Relaxed structures: NaNbO3/NaSbO3 on Ba0.5Sr0.5TiO3(001)

Each layer is strained to the substrate's lattice, and an alloy is one ordered cell. In a superlattice, the layers' middles were held while the interfaces relaxed.

Bulk NaNbO3, strained in its (001) plane, started from a⁻a⁻c⁺ tilts (NaNbO3), relaxed in r2SCAN:
{"group": "Pnma", "cell": {"a": 5.586, "b": 7.734, "c": 5.586}, "sites": [["Na", "4c", 0.0155, 0.75, 0.4931], ["Nb", "4a", 0, 0, 0], ["O", "4c", 0.0083, 0.25, 0.0719], ["O", "8d", 0.2304, 0.0366, 0.7301]]}

Bulk NaNbO3, strained in its (001) plane, started from a⁻a⁻c⁻ tilts (NaNbO3), relaxed in r2SCAN:
{"group": "C2/c", "cell": {"a": 9.531, "b": 5.586, "c": 5.586, "beta": 125.88}, "sites": [["Na", "4e", 0, 0.2593, 0.25], ["Nb", "4c", 0.25, 0.25, 0], ["O", "4e", 0, 0.1742, 0.75], ["O", "8f", 0.2111, 0.4995, 0.2116]]}

A superlattice of the two layers (24 Na, 11 Nb, 72 O and 13 Sb atoms), relaxed in r2SCAN:
120
Lattice="5.586 0 0 0 5.586 0 0 0 46" pbc="T T T"
Nb 0.004 0.015 0.022
Sb 2.795 2.805 0.021
O 4.069 1.291 0.318
O 4.307 4.081 0.313
O 0.372 0.051 1.948
Na 0.023 2.716 1.918
O 2.37 2.872 1.94
Na 2.881 5.456 1.927
O 3.998 1.22 3.596
O 4.353 4.01 3.598
Nb 2.961 2.771 3.835
Nb 0.167 0.026 3.912
O 1.206 1.578 4.153
O 1.557 4.37 4.161
Na 2.819 0.09 5.829
O 3.178 2.739 5.797
Na 0.085 2.926 5.821
O 5.176 5.521 5.805
O 1.286 1.506 7.451
O 1.507 4.299 7.451
Nb 0 0 7.734
Nb 2.793 2.793 7.734
O 4.079 1.287 8.016
O 4.3 4.08 8.016
O 0.401 0.046 9.667
Na 5.548 2.706 9.667
O 2.392 2.839 9.667
Na 2.831 5.499 9.667
O 4.079 1.287 11.317
O 4.3 4.08 11.317
Nb 0 0 11.6
Nb 2.793 2.793 11.6
O 1.286 1.506 11.883
O 1.507 4.299 11.883
Na 2.755 0.087 13.534
O 3.194 2.747 13.534
Na 0.038 2.88 13.534
O 5.185 5.54 13.534
O 1.221 1.556 15.184
O 1.522 4.342 15.191
Nb 0.14 0.03 15.436
Nb 2.942 2.782 15.498
O 4.014 1.24 15.739
O 4.317 4.041 15.749
O 0.37 0.034 17.399
Na 0.057 2.82 17.387
O 2.395 2.829 17.401
Na 2.833 5.54 17.389
O 4.355 4.001 19.042
O 4.005 1.205 19.054
Nb 5.555 0.166 19.33
Nb 2.817 2.955 19.328
O 1.197 1.555 19.593
O 1.579 4.345 19.587
Na 2.741 0.208 21.251
O 3.206 2.695 21.256
Na 0.045 3.006 21.253
O 5.163 5.479 21.256
O 1.192 1.579 22.817
O 1.591 4.372 22.82
Sb 2.791 2.786 23.168
Sb 5.579 5.579 23.167
O 3.983 1.197 23.497
O 4.386 3.99 23.5
O 0.494 0.109 25.07
Na 5.536 2.613 25.068
O 2.291 2.899 25.07
Na 2.836 5.407 25.068
O 4 1.217 26.628
O 4.374 4.01 26.627
Sb 2.791 2.79 26.973
Sb 5.583 5.583 26.973
O 1.207 1.571 27.318
O 1.582 4.364 27.317
Na 2.743 0.171 28.876
O 3.291 2.682 28.876
Na 0.048 2.964 28.877
O 5.086 5.475 28.877
O 1.21 1.573 30.435
O 1.583 4.366 30.435
Sb 0 0 30.78
Sb 2.793 2.793 30.78
O 4.003 1.22 31.124
O 4.376 4.013 31.124
O 0.5 0.11 32.682
Na 5.537 2.621 32.682
O 2.293 2.903 32.682
Na 2.842 5.414 32.682
O 4.003 1.22 34.24
O 4.376 4.013 34.24
Sb 0 0 34.585
Sb 2.793 2.793 34.585
O 1.21 1.573 34.929
O 1.583 4.366 34.929
Na 2.744 0.172 36.487
O 3.293 2.683 36.487
Na 0.049 2.965 36.487
O 5.086 5.476 36.487
O 1.21 1.574 38.046
O 1.583 4.367 38.044
Sb 0 0.001 38.389
Sb 2.793 2.795 38.391
O 4.004 1.221 38.735
O 4.377 4.015 38.735
O 0.503 0.11 40.291
Na 5.537 2.624 40.296
O 2.294 2.909 40.294
Na 2.843 5.415 40.295
O 4.003 1.223 41.852
O 4.376 4.013 41.86
Sb 5.585 0.001 42.189
Sb 2.794 2.793 42.199
O 1.216 1.575 42.54
O 1.582 4.365 42.548
Na 2.759 0.145 44.112
O 3.28 2.704 44.107
Na 0.048 2.937 44.111
O 5.168 5.533 44.094
O 1.277 1.524 45.747
O 1.518 4.316 45.735
